Relaxed point defects in La4Ir6O19 (I23)

Each is one defect in a periodic cell, named by the atoms that it adds and removes. Nearby atoms may have rearranged, and its site needn't be the most stable one. Unless it was free, the lattice is the bulk crystal's, which may come from another functional.

One O vacancy (Ir12La8O37), relaxed in PBEsol:
57
Lattice="0 0 -8.999 0 8.999 0 8.999 0 0" pbc="T T T"
O 3.149 0.005 -8.917
Ir 4.546 3.04 -8.918
Ir 4.516 5.91 -8.91
O 6.474 2.965 -8.757
O 2.583 6.019 -8.818
O 5.985 8.929 -8.827
La 1.404 1.358 -7.659
La 7.58 7.475 -7.576
O 4.455 4.485 -7.48
O 4.507 1.861 -7.373
O 4.777 7.026 -7.321
Ir 4.562 8.941 -7.332
O 1.571 4.284 -7.086
O 7.503 4.794 -7.104
O 2.919 8.762 -6.335
O 8.827 2.577 -6.102
O 0.003 8.995 -6.073
O 0.288 6.429 -6.013
La 5.886 3.299 -5.878
Ir 0.031 4.496 -5.924
La 2.99 5.941 -5.869
O 6.954 7.552 -5.005
O 6.945 1.354 -4.8
Ir 5.61 8.986 -4.793
Ir 8.863 1.364 -4.581
O 1.796 1.494 -4.508
O 4.383 1.559 -4.537
O 1.478 4.449 -4.505
O 7.515 4.548 -4.534
O 4.37 7.482 -4.463
Ir 8.902 7.64 -4.543
Ir 3.059 0.02 -4.401
O 4.484 4.576 -4.417
O 1.82 7.524 -4.113
O 8.821 0.01 -3.07
O 8.867 2.572 -3.073
Ir 8.967 4.498 -3.133
La 3.155 3.125 -3.005
La 5.981 6.087 -3.021
O 8.67 6.441 -3.012
O 6.006 8.764 -2.629
O 2.986 0.255 -2.461
O 1.504 4.677 -1.955
O 7.443 4.389 -1.946
O 4.84 1.902 -1.488
O 4.334 7.074 -1.46
La 1.417 7.54 -1.466
La 7.516 1.304 -1.363
O 4.495 4.483 -1.345
Ir 4.535 8.988 -1.327
O 2.614 2.906 -0.21
O 6.438 6.027 -0.217
O 0.025 3.005 -0.053
O 0.039 8.951 -0.055
Ir 1.429 4.467 -0.014
Ir 7.62 4.481 -0.032
O 0.024 5.952 -0.029
